Relaxed crystal structures

AlVO3 (R3c), relaxed in r2SCANh:
{"group": "R3c", "cell": {"a": 4.92, "c": 13.232}, "sites": [["V", "6a", 0, 0, 0.354], ["Al", "6a", 0, 0, 0.1478], ["O", "18b", 0.2895, 0.9745, 0.2478]]}

ScV3O6 (P1), relaxed in r2SCAN+U:
{"group": "P1", "cell": {"a": 5.089, "b": 5.117, "c": 5.465, "alpha": 91.28, "beta": 116.9, "gamma": 119.21}, "sites": [["Sc", "1a", 0, 0, 0], ["V", "1a", 0.012, 0.5036, 0.5191], ["V", "1a", 0.4205, 0.206, 0.6171], ["V", "1a", 0.4209, 0.7047, 0.1281], ["O", "1a", 0.2307, 0.8115, 0.3294], ["O", "1a", 0.2359, 0.9031, 0.8263], ["O", "1a", 0.5098, 0.5913, 0.8198], ["O", "1a", 0.5316, 0.4265, 0.3203], ["O", "1a", 0.9046, 0.3115, 0.8209], ["O", "1a", 0.9192, 0.1067, 0.3382]]}

AlVO3 (C2/c), relaxed in r2SCAN+U:
{"group": "C2/c", "cell": {"a": 9.439, "b": 8.636, "c": 5.141, "beta": 99.2}, "sites": [["Al", "8f", 0.1916, 0.0905, 0.303], ["V", "4e", 0, 0.4071, 0.25], ["V", "4e", 0, 0.7694, 0.25], ["O", "8f", 0.1124, 0.2466, 0.114], ["O", "8f", 0.1166, 0.4109, 0.6294], ["O", "8f", 0.1369, 0.0769, 0.6159]]}

AlVO3 (P-1), relaxed in r2SCAN+U:
{"group": "P-1", "cell": {"a": 3.015, "b": 5.798, "c": 6.276, "alpha": 102.4, "beta": 103.78, "gamma": 91.53}, "sites": [["Al", "2i", 0.0833, 0.2923, 0.1781], ["V", "2i", 0.3532, 0.1835, 0.6859], ["O", "2i", 0.1601, 0.5933, 0.3137], ["O", "2i", 0.164, 0.0738, 0.3434], ["O", "2i", 0.4971, 0.7563, 0.9787]]}
